Relaxed structures: P213 RuSi(100) on P3221 SiO2(10-11)

3 cells of RuSi(100) on 2 of SiO2(10-11), with [010] along [1-210]; the film is strained by +3.7% and −3.0% in the plane and −0.3% along its normal. The learned potential PET-MAD placed the film on the substrate, for up to three pairs of terminations. DFT then relaxed up to 6 Å on each side of the interface, with the rest of the substrate held and the rest of the film rigid, and the same atoms of each slab alone.

The interface (72 O, 60 Ru and 96 Si atoms), relaxed in r2SCAN+rVV10:
228
Lattice="4.874 0 0 0 13.6808 0 0 0 56" pbc="T T F"
O 3.217 0.142 7.088
O 0.78 6.982 7.088
O 3.18 5.485 7.235
O 0.743 12.325 7.235
Si 2.142 6.693 7.698
Si 4.579 13.533 7.698
O 1.702 3.316 7.82
O 4.139 10.157 7.82
Si 2.88 4.304 8.278
Si 0.443 11.144 8.278
O 0.51 1.047 8.432
O 2.947 7.887 8.432
Si 0.67 2.579 8.825
O 4.133 3.442 8.842
Si 3.107 9.419 8.825
O 1.696 10.282 8.842
O 1.983 5.482 9.277
O 4.42 12.323 9.277
O 1.455 2.608 10.274
O 3.892 9.449 10.274
O 3.413 0.697 10.646
O 0.976 7.538 10.646
Si 1.172 5.924 10.667
Si 3.609 12.764 10.667
O 4.59 5.261 10.868
O 2.153 12.101 10.868
Si 2.519 1.904 11.285
Si 0.082 8.745 11.285
O 2.13 5.372 11.842
O 4.567 12.213 11.842
O 3.544 3.045 11.864
O 1.107 9.886 11.864
Si 3.569 4.657 11.99
Si 1.132 11.497 11.99
O 1.675 1.264 12.5
O 4.112 8.105 12.5
O 4.112 5.041 13.459
O 1.675 11.881 13.459
Si 1.132 1.648 13.969
Si 3.569 8.488 13.969
O 1.107 3.26 14.095
O 3.544 10.1 14.095
O 4.529 1.033 14.163
O 2.092 7.874 14.163
Si 0.173 4.455 14.64
Si 2.61 11.295 14.64
O 2.092 1.036 15.117
O 4.529 7.876 15.117
O 1.107 5.65 15.185
O 3.544 12.49 15.185
Si 3.569 0.421 15.312
Si 1.132 7.262 15.312
O 4.112 3.869 15.822
O 1.675 10.709 15.822
O 4.112 0.805 16.78
O 1.675 7.645 16.78
Si 3.569 4.253 17.29
Si 1.132 11.093 17.29
O 3.544 5.864 17.417
O 1.107 12.705 17.417
O 2.092 3.638 17.485
O 4.529 10.478 17.485
Si 0.173 0.219 17.962
Si 2.61 7.059 17.962
O 4.529 3.641 18.438
O 2.092 10.481 18.438
O 1.107 1.414 18.507
O 3.544 8.255 18.507
Si 1.132 3.026 18.633
Si 3.569 9.866 18.633
O 1.675 6.474 19.143
O 4.112 13.314 19.143
O 1.675 3.41 20.102
O 4.112 10.25 20.102
Si 1.101 6.803 20.609
Si 3.619 13.644 20.647
O 4.513 6.124 20.739
O 3.472 1.566 20.799
O 1.042 8.41 20.777
O 2.199 12.916 20.872
Si 2.529 2.765 21.319
Si 0.12 9.622 21.296
O 2.077 6.185 21.742
O 4.642 13.102 21.783
O 3.473 3.941 21.9
Si 3.552 5.561 21.914
O 1.051 10.783 21.929
Si 1.197 12.392 22.021
O 3.931 9.055 22.358
O 1.526 2.168 22.45
O 4.189 6.003 23.326
O 1.776 12.77 23.494
Si 0.993 2.481 23.943
Si 3.427 9.278 23.863
O 1.955 8.629 24.005
O 1.021 4.09 24.114
O 4.386 1.897 24.236
O 3.484 10.88 24.195
Si 0.042 5.3 24.58
Si 2.601 12.122 24.727
O 4.405 8.467 24.846
O 1.937 1.721 25.038
O 1.021 6.432 25.286
Si 1.078 8.148 25.317
O 3.555 13.337 25.408
O 3.746 4.663 25.528
Si 3.495 1.472 25.552
O 1.607 11.615 25.898
Ru 1.652 9.582 27.142
Si 4.144 4.36 27.155
Ru 1.506 5.326 27.224
Si 4.206 13.292 27.244
Ru 1.417 0.803 27.264
Si 3.988 8.815 27.317
Si 1.4 11.964 27.635
Ru 3.871 2.014 27.837
Si 1.252 3.02 27.99
Si 1.364 7.461 28.132
Ru 4.057 11.035 28.139
Ru 3.95 6.576 28.228
Ru 2.77 13.285 29.239
Si 0.479 0.672 29.449
Ru 2.831 4.189 29.355
Si 0.565 5.189 29.474
Ru 2.848 8.784 29.51
Si 0.603 9.753 29.501
Si 3.002 1.989 30.2
Si 2.999 11.18 30.302
Ru 0.354 2.983 30.384
Si 3.038 6.589 30.383
Ru 0.348 12.186 30.441
Ru 0.409 7.606 30.506
Ru 1.6 0.755 31.659
Ru 1.555 5.292 31.701
Ru 1.557 9.906 31.74
Si 3.789 4.299 31.797
Si 3.794 8.888 31.838
Si 3.809 13.441 31.821
Si 1.355 2.918 32.647
Si 1.355 7.478 32.647
Si 1.355 12.039 32.647
Ru 4.005 1.915 32.777
Ru 4.005 6.475 32.777
Ru 4.005 11.035 32.777
Ru 2.805 4.193 34.042
Ru 2.805 8.754 34.042
Ru 2.805 13.314 34.042
Si 0.586 0.641 34.168
Si 0.586 5.201 34.168
Si 0.586 9.761 34.168
Si 3.019 2.027 34.993
Si 3.019 6.587 34.993
Si 3.019 11.148 34.993
Ru 0.367 3.037 35.12
Ru 0.367 7.597 35.12
Ru 0.367 12.157 35.12
Ru 1.567 0.75 36.386
Ru 1.567 5.31 36.386
Ru 1.567 9.871 36.386
Si 3.788 4.309 36.513
Si 3.788 8.87 36.513
Si 3.788 13.43 36.513
Si 1.355 2.918 37.336
Si 1.355 7.478 37.336
Si 1.355 12.039 37.336
Ru 4.005 1.915 37.466
Ru 4.005 6.475 37.466
Ru 4.005 11.035 37.466
Ru 2.805 4.193 38.731
Ru 2.805 8.754 38.731
Ru 2.805 13.314 38.731
Si 0.586 0.641 38.857
Si 0.586 5.201 38.857
Si 0.586 9.761 38.857
Si 3.019 2.027 39.682
Si 3.019 6.587 39.682
Si 3.019 11.148 39.682
Ru 0.367 3.037 39.808
Ru 0.367 7.597 39.808
Ru 0.367 12.157 39.808
Ru 1.567 0.75 41.075
Ru 1.567 5.31 41.075
Ru 1.567 9.871 41.075
Si 3.788 4.309 41.202
Si 3.788 8.87 41.202
Si 3.788 13.43 41.202
Si 1.355 2.918 42.025
Si 1.355 7.478 42.025
Si 1.355 12.039 42.025
Ru 4.005 1.915 42.155
Ru 4.005 6.475 42.155
Ru 4.005 11.035 42.155
Ru 2.805 4.193 43.42
Ru 2.805 8.754 43.42
Ru 2.805 13.314 43.42
Si 0.586 0.641 43.546
Si 0.586 5.201 43.546
Si 0.586 9.761 43.546
Si 3.014 2.031 44.363
Si 3.014 6.591 44.363
Si 3.014 11.151 44.363
Ru 0.383 3.035 44.491
Ru 0.383 7.595 44.491
Ru 0.383 12.156 44.491
Ru 1.546 0.74 45.759
Ru 1.546 5.301 45.759
Ru 1.546 9.861 45.759
Si 3.766 4.301 45.853
Si 3.766 8.861 45.853
Si 3.766 13.422 45.853
Ru 3.948 1.92 46.741
Si 1.375 2.907 46.744
Ru 3.948 6.48 46.741
Si 1.375 7.467 46.744
Ru 3.948 11.04 46.741
Si 1.375 12.027 46.744
Ru 2.868 4.286 48.093
Ru 2.868 8.846 48.093
Ru 2.868 13.406 48.093
Si 0.552 0.542 48.163
Si 0.552 5.102 48.163
Si 0.552 9.663 48.163
Si 2.849 2.048 48.93
Si 2.849 6.608 48.93
Si 2.849 11.168 48.93
Ru 0.454 2.812 48.964
Ru 0.454 7.372 48.964
Ru 0.454 11.932 48.964

The strained slab of P213 RuSi(100) alone (60 Ru and 60 Si atoms), relaxed in r2SCAN+rVV10:
120
Lattice="4.874 0 0 0 13.6808 0 0 0 35.84" pbc="T T F"
Ru 1.473 0.526 7.015
Ru 1.474 5.086 7.015
Ru 1.469 9.645 7.016
Si 3.884 4.366 7.051
Si 3.877 8.927 7.051
Si 3.884 13.487 7.051
Si 1.519 2.8 7.786
Si 1.522 7.359 7.786
Si 1.517 11.921 7.786
Ru 4.054 2.016 7.914
Ru 4.056 6.576 7.913
Ru 4.052 11.136 7.914
Si 0.619 0.599 9.256
Ru 2.909 4.197 9.254
Si 0.62 5.159 9.257
Ru 2.908 8.756 9.254
Si 0.618 9.72 9.257
Ru 2.908 13.317 9.254
Si 3.114 2.022 10.141
Si 3.114 6.581 10.141
Si 3.113 11.142 10.142
Ru 0.458 3.019 10.267
Ru 0.457 7.579 10.267
Ru 0.457 12.139 10.266
Ru 1.631 0.755 11.526
Ru 1.632 5.316 11.527
Ru 1.631 9.876 11.527
Si 3.871 4.317 11.64
Si 3.87 8.877 11.64
Si 3.87 13.438 11.64
Si 1.429 2.917 12.469
Si 1.429 7.477 12.469
Si 1.429 12.038 12.469
Ru 4.079 1.914 12.599
Ru 4.079 6.474 12.599
Ru 4.079 11.034 12.599
Ru 2.879 4.192 13.864
Ru 2.879 8.753 13.864
Ru 2.879 13.313 13.864
Si 0.659 0.64 13.99
Si 0.659 5.2 13.99
Si 0.659 9.76 13.99
Si 3.093 2.026 14.815
Si 3.093 6.586 14.815
Si 3.093 11.147 14.815
Ru 0.441 3.036 14.941
Ru 0.441 7.596 14.941
Ru 0.441 12.156 14.941
Ru 1.642 0.749 16.208
Ru 1.642 5.309 16.208
Ru 1.642 9.87 16.208
Si 3.862 4.309 16.334
Si 3.862 8.869 16.334
Si 3.862 13.429 16.334
Si 1.429 2.917 17.158
Si 1.429 7.477 17.158
Si 1.429 12.038 17.158
Ru 4.079 1.914 17.288
Ru 4.079 6.474 17.288
Ru 4.079 11.034 17.288
Ru 2.879 4.192 18.553
Ru 2.879 8.753 18.553
Ru 2.879 13.313 18.553
Si 0.659 0.64 18.679
Si 0.659 5.2 18.679
Si 0.659 9.76 18.679
Si 3.093 2.026 19.504
Si 3.093 6.586 19.504
Si 3.093 11.147 19.504
Ru 0.441 3.036 19.63
Ru 0.441 7.596 19.63
Ru 0.441 12.156 19.63
Ru 1.642 0.749 20.897
Ru 1.642 5.309 20.897
Ru 1.642 9.87 20.897
Si 3.862 4.309 21.023
Si 3.862 8.869 21.023
Si 3.862 13.429 21.023
Si 1.429 2.917 21.847
Si 1.429 7.477 21.847
Si 1.429 12.038 21.847
Ru 4.079 1.914 21.976
Ru 4.079 6.474 21.976
Ru 4.079 11.034 21.976
Ru 2.879 4.192 23.242
Ru 2.879 8.753 23.242
Ru 2.879 13.313 23.242
Si 0.659 0.64 23.368
Si 0.659 5.2 23.368
Si 0.659 9.76 23.368
Si 3.088 2.03 24.185
Si 3.088 6.59 24.185
Si 3.088 11.15 24.185
Ru 0.457 3.034 24.313
Ru 0.457 7.595 24.313
Ru 0.457 12.155 24.313
Ru 1.62 0.739 25.581
Ru 1.62 5.3 25.581
Ru 1.62 9.86 25.581
Si 3.84 4.3 25.675
Si 3.84 8.86 25.675
Si 3.84 13.421 25.675
Ru 4.021 1.919 26.562
Si 1.449 2.906 26.566
Ru 4.021 6.479 26.562
Si 1.449 7.466 26.566
Ru 4.021 11.039 26.562
Si 1.449 12.026 26.566
Ru 2.942 4.285 27.915
Ru 2.942 8.845 27.915
Ru 2.942 13.406 27.915
Si 0.626 0.541 27.984
Si 0.626 5.101 27.984
Si 0.626 9.662 27.984
Si 2.923 2.047 28.752
Ru 0.528 2.811 28.786
Si 2.923 6.607 28.752
Ru 0.528 7.371 28.786
Si 2.923 11.168 28.752
Ru 0.528 11.931 28.786

The interface (72 O, 60 Ru and 96 Si atoms), relaxed in r2SCAN+rVV10:
228
Lattice="4.874 0 0 0 13.6808 0 0 0 57.6" pbc="T T F"
O 4.256 2.595 7.224
O 1.819 9.435 7.224
Si 3.633 3.105 8.517
Si 1.196 9.945 8.517
O 3.651 4.836 8.716
O 1.214 11.677 8.716
O 2.072 2.795 8.904
O 4.509 9.635 8.904
Si 3.029 5.871 9.679
Si 0.592 12.712 9.679
O 1.151 0.482 9.775
O 3.588 7.322 9.775
O 4.458 2.668 9.912
O 2.021 9.509 9.912
Si 1.095 2.146 9.966
Si 3.532 8.986 9.966
O 1.733 5.514 10.521
O 4.17 12.354 10.521
O 1.631 2.411 11.473
O 4.068 9.251 11.473
Si 1.123 5.906 11.995
Si 3.56 12.747 11.995
O 3.544 0.659 12.098
O 4.487 5.304 12.09
O 1.107 7.499 12.098
O 2.05 12.145 12.09
Si 2.595 1.862 12.625
Si 0.158 8.702 12.625
O 2.075 5.252 13.111
O 4.512 12.092 13.111
O 3.544 3.045 13.17
O 1.107 9.886 13.17
Si 3.569 4.657 13.296
Si 1.132 11.497 13.296
O 1.675 1.264 13.806
O 4.112 8.105 13.806
O 4.112 5.041 14.765
O 1.675 11.881 14.765
Si 1.132 1.648 15.275
Si 3.569 8.488 15.275
O 1.107 3.26 15.401
O 3.544 10.1 15.401
O 4.529 1.033 15.47
O 2.092 7.874 15.47
Si 0.173 4.455 15.946
Si 2.61 11.295 15.946
O 2.092 1.036 16.423
O 4.529 7.876 16.423
O 1.107 5.65 16.491
O 3.544 12.49 16.491
Si 3.569 0.421 16.618
Si 1.132 7.262 16.618
O 4.112 3.869 17.128
O 1.675 10.709 17.128
O 4.112 0.805 18.086
O 1.675 7.645 18.086
Si 3.569 4.253 18.596
Si 1.132 11.093 18.596
O 3.544 5.864 18.723
O 1.107 12.705 18.723
O 2.092 3.638 18.791
O 4.529 10.478 18.791
Si 0.173 0.219 19.268
Si 2.61 7.059 19.268
O 4.529 3.641 19.744
O 2.092 10.481 19.744
O 1.107 1.414 19.813
O 3.544 8.255 19.813
Si 1.132 3.026 19.94
Si 3.569 9.866 19.94
O 1.675 6.474 20.449
O 4.112 13.314 20.449
O 1.675 3.41 21.408
O 4.112 10.25 21.408
Si 3.672 0.056 21.952
O 3.658 1.671 21.991
Si 1.166 6.849 21.954
O 1.135 8.472 21.994
O 4.588 6.261 22.325
O 2.188 13.212 22.253
Si 2.652 2.811 22.542
Si 0.292 9.731 22.523
O 1.298 10.907 22.949
O 3.551 4 23.118
O 2.149 6.271 23.077
O 4.626 13.076 23.078
Si 1.234 12.478 23.32
Si 3.569 5.591 23.411
O 1.632 2.16 23.601
O 4.328 9.322 23.829
O 1.641 12.666 24.874
O 4.305 1.798 24.971
Si 0.914 2.464 25.002
O 3.839 5.787 24.981
O 2.275 8.601 25.087
O 0.83 4.019 25.337
Si 3.657 9.434 25.265
O 3.336 10.91 25.811
O 1.847 1.693 26.093
Si 3.413 1.365 26.241
Si 4.829 5.16 26.185
O 1.06 6.4 26.161
Si 1.331 7.947 26.212
Si 2.452 12.227 26.237
O 4.772 8.8 26.33
O 3.605 13.431 26.451
O 4.018 2.151 27.514
O 2.238 8.182 27.559
Ru 4.081 4.27 28.361
Si 1.48 12.346 28.465
Ru 4.117 8.747 28.585
Si 1.599 3.387 28.715
Ru 3.992 13.141 28.723
Si 1.382 7.807 28.985
Si 4.21 1.842 29.22
Si 4.164 6.375 29.363
Ru 1.58 0.952 29.53
Si 4.229 10.95 29.488
Ru 1.595 5.534 29.635
Ru 1.593 10.112 29.675
Ru 2.838 3.136 30.808
Si 0.129 4.164 30.876
Ru 2.781 7.742 30.889
Ru 2.714 12.314 30.892
Si 0.166 13.304 30.923
Si 0.103 8.77 30.982
Si 2.547 1.009 31.741
Si 2.562 5.552 31.79
Si 2.537 10.139 31.841
Ru 0.36 2.025 31.917
Ru 0.331 6.588 31.933
Ru 0.303 11.143 31.941
Ru 4.025 4.291 33.166
Ru 4.015 8.864 33.2
Ru 4.006 13.431 33.157
Si 1.801 3.302 33.27
Si 1.789 7.855 33.293
Si 1.771 12.434 33.292
Si 4.23 1.901 34.12
Si 4.23 6.462 34.12
Si 4.23 11.022 34.12
Ru 1.58 0.898 34.25
Ru 1.58 5.458 34.25
Ru 1.58 10.018 34.25
Ru 2.78 3.177 35.516
Ru 2.78 7.737 35.516
Ru 2.78 12.297 35.516
Si 0.125 4.184 35.641
Si 0.125 8.744 35.641
Si 0.125 13.305 35.641
Si 2.566 1.01 36.466
Si 2.566 5.571 36.466
Si 2.566 10.131 36.466
Ru 0.344 2.02 36.593
Ru 0.344 6.58 36.593
Ru 0.344 11.141 36.593
Ru 4.017 4.294 37.859
Ru 4.017 8.854 37.859
Ru 4.017 13.414 37.859
Si 1.797 3.293 37.986
Si 1.797 7.853 37.986
Si 1.797 12.413 37.986
Si 4.23 1.901 38.809
Si 4.23 6.462 38.809
Si 4.23 11.022 38.809
Ru 1.58 0.898 38.939
Ru 1.58 5.458 38.939
Ru 1.58 10.018 38.939
Ru 2.78 3.177 40.204
Ru 2.78 7.737 40.204
Ru 2.78 12.297 40.204
Si 0.125 4.184 40.33
Si 0.125 8.744 40.33
Si 0.125 13.305 40.33
Si 2.566 1.01 41.155
Si 2.566 5.571 41.155
Si 2.566 10.131 41.155
Ru 0.344 2.02 41.281
Ru 0.344 6.58 41.281
Ru 0.344 11.141 41.281
Ru 4.017 4.294 42.548
Ru 4.017 8.854 42.548
Ru 4.017 13.414 42.548
Si 1.797 3.293 42.675
Si 1.797 7.853 42.675
Si 1.797 12.413 42.675
Si 4.23 1.901 43.498
Si 4.23 6.462 43.498
Si 4.23 11.022 43.498
Ru 1.58 0.898 43.628
Ru 1.58 5.458 43.628
Ru 1.58 10.018 43.628
Ru 2.78 3.177 44.893
Ru 2.78 7.737 44.893
Ru 2.78 12.297 44.893
Si 0.125 4.184 45.019
Si 0.125 8.744 45.019
Si 0.125 13.305 45.019
Si 2.571 1.014 45.836
Si 2.571 5.574 45.836
Si 2.571 10.134 45.836
Ru 0.328 2.018 45.964
Ru 0.328 6.579 45.964
Ru 0.328 11.139 45.964
Ru 4.039 4.284 47.232
Ru 4.039 8.844 47.232
Ru 4.039 13.404 47.232
Si 1.819 3.284 47.326
Si 1.819 7.845 47.326
Si 1.819 12.405 47.326
Ru 1.637 0.903 48.214
Si 4.21 1.89 48.217
Ru 1.637 5.463 48.214
Si 4.21 6.45 48.217
Ru 1.637 10.024 48.214
Si 4.21 11.01 48.217
Ru 2.717 3.269 49.566
Si 0.158 4.086 49.636
Ru 2.717 7.829 49.566
Si 0.158 8.646 49.636
Ru 2.717 12.39 49.566
Si 0.158 13.206 49.636
Si 2.736 1.031 50.403
Ru 0.256 1.795 50.437
Si 2.736 5.591 50.403
Ru 0.256 6.355 50.437
Si 2.736 10.152 50.403
Ru 0.256 10.915 50.437
